Relaxed structures: Pm-3m YZn(100) on Fm-3m LiCl(100)

5 cells of YZn(100) on 5 of LiCl(100), with [01-2] along [01-3]; the film is strained by +1.1% and +1.1% in the plane and −1.0% along its normal. The learned potential PET-MAD placed the film on the substrate, for up to three pairs of terminations. DFT then relaxed up to 6 Å on each side of the interface, with the rest of the substrate held and the rest of the film rigid, and the same atoms of each slab alone.

The interface (40 Cl, 40 Li, 20 Y and 20 Zn atoms), relaxed in r2SCAN+rVV10:
120
Lattice="3.5939 7.1879 0 -7.1879 3.5939 0 0 0 46.08" pbc="T T F"
Cl -3.591 3.591 6.595
Cl 0.003 3.591 6.595
Cl -3.591 7.185 6.595
Cl 0.003 7.185 6.595
Cl -3.591 10.779 6.595
Li -1.794 1.8 6.771
Li -5.388 5.394 6.771
Li -1.794 5.394 6.771
Li 1.8 5.394 6.771
Li -1.794 8.988 6.771
Li -7.179 3.6 9.136
Li -3.585 3.6 9.136
Li 0.009 3.6 9.136
Li -3.585 7.194 9.136
Li 0.009 7.194 9.136
Cl -1.797 1.794 9.202
Cl -5.391 5.388 9.202
Cl -1.797 5.388 9.202
Cl 1.797 5.388 9.202
Cl -1.797 8.982 9.202
Cl 0 0 11.72
Li -1.797 1.797 11.72
Cl -3.594 3.594 11.72
Cl 0 3.594 11.72
Li -5.391 5.391 11.72
Li -1.797 5.391 11.72
Li 1.797 5.391 11.72
Cl -3.594 7.188 11.72
Cl 0 7.188 11.72
Li -1.797 8.985 11.72
Li 0 0 14.262
Cl -1.797 1.797 14.262
Li -3.594 3.594 14.262
Li 0 3.594 14.262
Cl -5.391 5.391 14.262
Cl -1.797 5.391 14.262
Cl 1.797 5.391 14.262
Li -3.594 7.188 14.262
Li 0 7.188 14.262
Cl -1.797 8.985 14.262
Cl 0 0 16.803
Li -1.797 1.797 16.803
Cl -3.594 3.594 16.803
Cl 0 3.594 16.803
Li -5.391 5.391 16.803
Li -1.797 5.391 16.803
Li 1.797 5.391 16.803
Cl -3.594 7.188 16.803
Cl 0 7.188 16.803
Li -1.797 8.985 16.803
Li 0 0 19.344
Cl -1.797 1.797 19.344
Li -3.594 3.594 19.344
Li 0 3.594 19.344
Cl -5.391 5.391 19.344
Cl -1.797 5.391 19.344
Cl 1.797 5.391 19.344
Li -3.594 7.188 19.344
Li 0 7.188 19.344
Cl -1.797 8.985 19.344
Li -1.782 1.776 21.775
Li -5.37 5.406 21.779
Li -1.82 5.376 21.778
Li 1.781 5.414 21.784
Cl -3.62 3.606 21.873
Cl -3.568 7.183 21.859
Cl 0.008 7.212 21.867
Li -1.794 8.982 21.885
Cl -3.604 10.755 21.863
Cl 0.006 3.589 22.082
Cl -1.722 8.947 24.921
Cl -0.309 1.06 25.078
Cl -2.415 3.951 25.07
Cl 0.49 6.058 25.063
Cl -4.604 6.746 25.074
Li 0.082 3.557 25.186
Li -4.933 4.261 25.366
Li -2.08 6.446 25.372
Li 0.792 8.575 25.373
Li -4.214 9.317 25.369
Y -0.277 1.045 27.844
Y -2.426 3.92 27.843
Y 0.451 6.068 27.841
Y -4.59 6.785 27.843
Y -1.713 8.947 27.816
Zn -2.799 1.403 29.422
Zn 0.086 3.557 29.39
Zn -4.948 4.264 29.421
Zn -2.065 6.441 29.422
Zn -4.217 9.302 29.421
Y -0.276 1.04 31.221
Y -2.428 3.918 31.222
Y 0.45 6.07 31.221
Y -4.586 6.786 31.221
Y -1.71 8.946 31.219
Zn -2.788 1.399 32.939
Zn 0.087 3.555 32.939
Zn -4.944 4.274 32.939
Zn -2.069 6.43 32.939
Zn -4.226 9.305 32.939
Y -0.272 1.039 34.697
Y -2.429 3.915 34.697
Y 0.447 6.071 34.697
Y -4.585 6.79 34.697
Y -1.71 8.946 34.697
Zn -2.785 1.401 36.436
Zn 0.091 3.557 36.436
Zn -4.941 4.276 36.436
Zn -2.066 6.432 36.436
Zn -4.222 9.307 36.436
Y -0.273 1.034 38.217
Y -2.429 3.909 38.217
Y 0.446 6.066 38.217
Y -4.586 6.784 38.217
Y -1.71 8.941 38.217
Zn -2.786 1.394 39.776
Zn 0.089 3.55 39.776
Zn -4.942 4.269 39.776
Zn -2.067 6.426 39.776
Zn -4.224 9.301 39.776

The strained slab of Pm-3m YZn(100) alone (20 Y and 20 Zn atoms), relaxed in r2SCAN+rVV10:
40
Lattice="3.5939 7.1879 0 -7.1879 3.5939 0 0 0 25.6" pbc="T T F"
Y -0.199 0.993 6.867
Y -2.355 3.868 6.868
Y 0.52 6.024 6.867
Y -4.51 6.743 6.866
Y -1.636 8.9 6.867
Zn 0.162 3.508 8.424
Zn -4.871 4.229 8.424
Zn -1.996 6.384 8.425
Zn 0.88 8.539 8.425
Zn -4.153 9.259 8.424
Y -0.199 0.993 10.239
Y -2.355 3.868 10.239
Y 0.519 6.024 10.239
Y -4.511 6.743 10.239
Y -1.637 8.9 10.239
Zn 0.159 3.509 11.972
Zn -4.872 4.228 11.972
Zn -1.997 6.384 11.972
Zn 0.878 8.541 11.972
Zn -4.154 9.259 11.972
Y -0.2 0.994 13.731
Y -2.357 3.869 13.731
Y 0.518 6.025 13.731
Y -4.513 6.744 13.731
Y -1.638 8.9 13.731
Zn 0.162 3.511 15.47
Zn -4.869 4.23 15.47
Zn -1.994 6.386 15.47
Zn 0.881 8.543 15.47
Zn -4.15 9.261 15.47
Y -0.201 0.988 17.25
Y -2.358 3.863 17.25
Y 0.518 6.02 17.25
Y -4.514 6.739 17.25
Y -1.639 8.895 17.25
Zn 0.161 3.505 18.809
Zn -4.87 4.223 18.809
Zn -1.995 6.38 18.809
Zn 0.88 8.536 18.809
Zn -4.152 9.255 18.809

The interface (40 Cl, 40 Li, 20 Y and 20 Zn atoms), relaxed in r2SCAN+rVV10:
120
Lattice="3.5939 7.1879 0 -7.1879 3.5939 0 0 0 46.08" pbc="T T F"
Cl -3.591 3.591 6.692
Cl 0.003 3.591 6.692
Cl -3.591 7.185 6.692
Cl 0.003 7.185 6.692
Cl -3.591 10.779 6.692
Li -1.794 1.8 6.868
Li -5.388 5.394 6.868
Li -1.794 5.394 6.868
Li 1.8 5.394 6.868
Li -1.794 8.988 6.868
Li -7.179 3.6 9.233
Li -3.585 3.6 9.233
Li 0.009 3.6 9.233
Li -3.585 7.194 9.233
Li 0.009 7.194 9.233
Cl -1.797 1.794 9.298
Cl -5.391 5.388 9.298
Cl -1.797 5.388 9.298
Cl 1.797 5.388 9.298
Cl -1.797 8.982 9.298
Cl 0 0 11.817
Li -1.797 1.797 11.817
Cl -3.594 3.594 11.817
Cl 0 3.594 11.817
Li -5.391 5.391 11.817
Li -1.797 5.391 11.817
Li 1.797 5.391 11.817
Cl -3.594 7.188 11.817
Cl 0 7.188 11.817
Li -1.797 8.985 11.817
Li 0 0 14.358
Cl -1.797 1.797 14.358
Li -3.594 3.594 14.358
Li 0 3.594 14.358
Cl -5.391 5.391 14.358
Cl -1.797 5.391 14.358
Cl 1.797 5.391 14.358
Li -3.594 7.188 14.358
Li 0 7.188 14.358
Cl -1.797 8.985 14.358
Cl 0 0 16.9
Li -1.797 1.797 16.9
Cl -3.594 3.594 16.9
Cl 0 3.594 16.9
Li -5.391 5.391 16.9
Li -1.797 5.391 16.9
Li 1.797 5.391 16.9
Cl -3.594 7.188 16.9
Cl 0 7.188 16.9
Li -1.797 8.985 16.9
Li 0 0 19.441
Cl -1.797 1.797 19.441
Li -3.594 3.594 19.441
Li 0 3.594 19.441
Cl -5.391 5.391 19.441
Cl -1.797 5.391 19.441
Cl 1.797 5.391 19.441
Li -3.594 7.188 19.441
Li 0 7.188 19.441
Cl -1.797 8.985 19.441
Li -5.38 5.392 21.945
Cl 0.006 0.02 21.977
Li -1.808 1.797 21.981
Cl -3.592 3.603 21.973
Cl 0.007 3.586 21.991
Li -1.797 5.405 21.996
Li 1.802 5.404 21.987
Cl -3.606 7.189 21.977
Cl 0.006 7.19 21.974
Li -1.791 8.985 22.001
Li -3.57 3.584 24.447
Li -0.03 3.616 24.444
Li -3.575 10.769 24.44
Cl -1.803 5.404 24.514
Cl 1.813 5.407 24.527
Li -3.584 7.239 24.46
Li -0.023 7.167 24.476
Cl -1.794 8.997 24.505
Cl -1.812 1.803 24.556
Cl -5.379 5.378 24.594
Zn -5.019 5.093 27.231
Zn -2.854 1.734 27.332
Zn 2.522 6.184 27.446
Zn -2.162 6.881 27.463
Zn 0.106 4.226 27.631
Y -1.851 9.554 28.897
Y -0.365 1.565 29.034
Y -2.6 4.381 29.02
Y -4.642 7.313 29.132
Y 0.267 6.688 29.183
Zn -0.073 4.082 30.792
Zn 2.893 6.262 30.838
Zn -2.201 7.003 30.846
Zn -2.921 1.994 30.855
Zn -5.084 4.775 30.862
Y -0.398 1.589 32.548
Y -2.555 4.464 32.548
Y 0.32 6.62 32.548
Y -4.711 7.339 32.548
Y -1.836 9.495 32.548
Zn -2.914 1.948 34.306
Zn -0.039 4.104 34.306
Zn -5.071 4.823 34.306
Zn 2.836 6.261 34.306
Zn -2.195 6.98 34.306
Y -0.397 1.588 36.047
Y -2.553 4.463 36.047
Y 0.322 6.619 36.047
Y -4.71 7.338 36.047
Y -1.835 9.494 36.047
Zn -2.913 1.947 37.871
Zn -0.038 4.103 37.871
Zn -5.069 4.822 37.871
Zn 2.837 6.26 37.871
Zn -2.194 6.978 37.871
Y -0.397 1.582 39.475
Y -2.554 4.457 39.475
Y 0.322 6.614 39.475
Y -4.71 7.333 39.475
Y -1.835 9.489 39.475

The strained slab of Pm-3m YZn(100) alone (20 Y and 20 Zn atoms), relaxed in r2SCAN+rVV10:
40
Lattice="3.5939 7.1879 0 -7.1879 3.5939 0 0 0 25.6" pbc="T T F"
Zn -2.921 1.964 6.763
Zn -0.075 4.079 6.762
Zn -5.094 4.818 6.769
Zn 2.837 6.258 6.761
Zn -2.233 6.979 6.76
Y -0.42 1.579 8.394
Y -2.576 4.467 8.393
Y 0.3 6.616 8.377
Y -4.738 7.34 8.389
Y -1.85 9.487 8.39
Zn -2.935 1.943 10.166
Zn -0.06 4.105 10.166
Zn -5.092 4.822 10.167
Zn 2.813 6.257 10.166
Zn -2.215 6.978 10.165
Y -0.42 1.587 11.882
Y -2.576 4.462 11.882
Y 0.299 6.618 11.882
Y -4.733 7.337 11.882
Y -1.858 9.493 11.882
Zn -2.936 1.946 13.641
Zn -0.061 4.102 13.641
Zn -5.092 4.821 13.641
Zn 2.814 6.259 13.641
Zn -2.217 6.978 13.641
Y -0.419 1.586 15.382
Y -2.575 4.461 15.382
Y 0.3 6.617 15.382
Y -4.732 7.336 15.382
Y -1.857 9.492 15.382
Zn -2.934 1.945 17.206
Zn -0.059 4.101 17.206
Zn -5.091 4.82 17.206
Zn 2.816 6.258 17.206
Zn -2.216 6.976 17.206
Y -0.419 1.58 18.81
Y -2.575 4.455 18.81
Y 0.3 6.612 18.81
Y -4.732 7.331 18.81
Y -1.857 9.487 18.81
